Relaxed crystal structures

BaRuO4 (P21), relaxed in r2SCAN:
{"group": "P2_1", "cell": {"a": 7.139, "b": 5.474, "c": 5.102, "beta": 109.42}, "sites": [["Ba", "2a", 0.2778, 0.537, 0.1068], ["Ru", "2a", 0.1915, 0.0208, 0.527], ["O", "2a", -0.0113, 0.8852, 0.6053], ["O", "2a", 0.8394, 0.5243, 0.8322], ["O", "2a", 0.3623, -0.2336, 0.6282], ["O", "2a", 0.6428, 0.7336, 0.2539]]}

BaRuO4 (I-42m), relaxed in r2SCAN:
{"group": "I-42m", "cell": {"a": 5.616, "c": 7.028}, "sites": [["Ba", "2a", 0, 0, 0], ["Ru", "2b", 0, 0, 0.5], ["O", "8i", 0.1788, 0.1788, 0.3493]]}

BaRuO2N (Imma), relaxed in r2SCAN:
{"group": "Imma", "cell": {"a": 5.532, "b": 8.436, "c": 5.515}, "sites": [["Ba", "4a", 0, 0, 0], ["Ru", "4e", 0, 0.25, 0.5291], ["O", "4b", 0, 0, 0.5], ["O", "4c", 0.25, 0.25, 0.25], ["N", "4d", 0.25, 0.25, 0.75]]}

BaRu2O6 (Fm-3m), relaxed in r2SCAN:
{"group": "Fm-3m", "cell": {"a": 7.755}, "sites": [["Ba", "4a", 0, 0, 0], ["Ru", "8c", 0.25, 0.25, 0.25], ["O", "24d", 0, 0.25, 0.25]]}

BaRuO4 (Cc), relaxed in r2SCAN:
{"group": "Cc", "cell": {"a": 6.595, "b": 9.563, "c": 6.853, "beta": 113.67}, "sites": [["Ba", "4a", 0.519, 0.1538, 0.051], ["Ru", "4a", -0.0052, 0.0141, 0.0004], ["O", "4a", -0.0201, 0.1051, 0.2509], ["O", "4a", 0.0176, 0.1724, 0.8858], ["O", "4a", 0.2534, 0.9334, 0.1521], ["O", "4a", 0.7284, 0.9413, 0.9484]]}

Ba2Ru2O7 (C2), relaxed in r2SCAN:
{"group": "C2", "cell": {"a": 10.081, "b": 5.126, "c": 6.761, "beta": 103.52}, "sites": [["Ba", "4c", 0.1278, 0.656, 0.3418], ["Ru", "4c", 0.1222, 0.0676, 0.9339], ["O", "2a", 0, 0.7878, 0], ["O", "4c", 0.0633, 0.1959, 0.1891], ["O", "4c", 0.2773, 0.877, 0.1006], ["O", "4c", 0.8619, 0.9191, 0.3091]]}

BaRu2O5F2 (C2), relaxed in r2SCAN:
{"group": "C2", "cell": {"a": 9.856, "b": 5.035, "c": 5.634, "beta": 102.11}, "sites": [["Ba", "2b", 0, 0.625, 0.5], ["Ru", "4c", 0.8634, 0.0367, 0.946], ["O", "2a", 0, 0.7469, 0], ["O", "4c", -0.007, 0.167, 0.2237], ["O", "4c", 0.7467, 0.8429, 0.1014], ["F", "4c", 0.2365, 0.8849, 0.366]]}

BaRu2O7 (C2), relaxed in r2SCAN:
{"group": "C2", "cell": {"a": 9.767, "b": 4.956, "c": 5.709, "beta": 102.97}, "sites": [["Ba", "2b", 0, 0.625, 0.5], ["Ru", "4c", 0.8556, 0.0377, 0.9042], ["O", "2a", 0, 0.7578, 0], ["O", "4c", -0.0078, 0.17, 0.2203], ["O", "4c", 0.7412, 0.8481, 0.0987], ["O", "4c", 0.2302, 0.8733, 0.3593]]}

BaRu2O5Cl2 (C2), relaxed in r2SCAN:
{"group": "C2", "cell": {"a": 9.97, "b": 5.225, "c": 6.711, "beta": 86.15}, "sites": [["Ba", "2b", 0, 0.47, 0.5], ["Ru", "4c", 0.1291, 0.0805, 0.04], ["O", "2a", 0, 0.8119, 0], ["O", "4c", 0.9611, 0.215, 0.1799], ["O", "4c", 0.7305, 0.8826, 0.0711], ["Cl", "4c", 0.1829, 0.9438, 0.3731]]}

BaRu2O5F2 (C2), relaxed in r2SCAN:
{"group": "C2", "cell": {"a": 9.935, "b": 4.822, "c": 5.906, "beta": 103.11}, "sites": [["Ba", "2b", 0, 0.625, 0.5], ["Ru", "4c", 0.8449, -0.0071, 0.8998], ["O", "2a", 0, 0.7534, 0], ["F", "4c", 0.9939, 0.1622, 0.244], ["O", "4c", 0.7272, 0.848, 0.0872], ["O", "4c", 0.2385, 0.8662, 0.3674]]}

BaRu2O5F2 (C2), relaxed in HSE06:
{"group": "C2", "cell": {"a": 9.84, "b": 5.055, "c": 5.687, "beta": 101.68}, "sites": [["Ba", "2b", 0, 0.625, 0.5], ["Ru", "4c", 0.8636, 0.0439, 0.9479], ["O", "2a", 0, 0.7604, 0], ["O", "4c", 0.9912, 0.174, 0.218], ["O", "4c", 0.7478, 0.8476, 0.1004], ["F", "4c", 0.2335, 0.8973, 0.3605]]}
